Mo2Cr2C3 (C2/m)

This crystal was modelled from Ti2Cr2C3 (C2/m; itself a constructed crystal) by replacing Ti by Mo.

r2SCAN: meta-GGA DFT (VASP), gave the structure
HSE06: hybrid DFT (VASP), at the r2SCAN geometry
PBEsol: plane-wave DFT (VASP), relaxed for itself
SevenNet-l3i5: machine-learned potential, relaxed for itself

Computing times, on virtual CPUs of a shared Intel Xeon server
Method | k-points | One run
r2SCAN (VASP) | 13×13×8 | not given
r2SCAN (GPAW) | 13×13×8 | 8.6 min on 8 CPUs
PBEsol (VASP) | 13×13×8 | not given
revTPSS (VASP) | 13×13×8 | not given
OFR2 (VASP) | 13×13×8 | not given
HSE06 (VASP) | 10×10×6 | not given
SevenNet-l3i5 | n/a | under 1 s on 1 CPU
One run is the wall time to compute the 7-atom cell from scratch, at fixed geometry with those k-points, plus any analysis of its bands, orbitals and charges, which differs between methods. HSE06 (VASP) takes its exact exchange from every second k-point along each axis.

The properties listed below are for a state with no moment on Cr. The formation energy's elemental references include diamond-cubic C. HSE06 tends to make a metal's bands too wide and its moments too large, so a GGA is often nearer to measurement. The density of states is a broadened average over interpolated bands, and can be 20% or more from the value at the Fermi level itself.

Method | Formation energy (eV/atom) | Volume per atom (Å³) | Bulk modulus (GPa) | Density of states at E_F (states/eV per atom)
r2SCAN | 0.012 | 10.58 | n/a | 0.65
HSE06 | n/a | n/a | n/a | 0.44
PBEsol | −0.104 | 10.32 | n/a | 0.66
SevenNet-l3i5 | −0.022 | 10.92 | 133 | n/a

It has no band gap in r2SCAN, and the states at the Fermi level are mainly Cr d and Mo d. It has none in HSE06 either.

At 0 K, SevenNet-l3i5 finds no imaginary vibration in a supercell of 56 atoms.

data_Mo2Cr2C3
_symmetry_space_group_name_H-M 'C2/m'
_symmetry_Int_Tables_number 12
_cell_length_a 10.078
_cell_length_b 3.023
_cell_length_c 5.081
_cell_angle_alpha 90
_cell_angle_beta 106.85
_cell_angle_gamma 90
loop_
_atom_site_label
_atom_site_fract_x
_atom_site_fract_y
_atom_site_fract_z
C1 0 0 0
C2 0.2432 0 0.7395
Mo1 0.38 0 0.1417
Cr1 0.1524 0 0.3407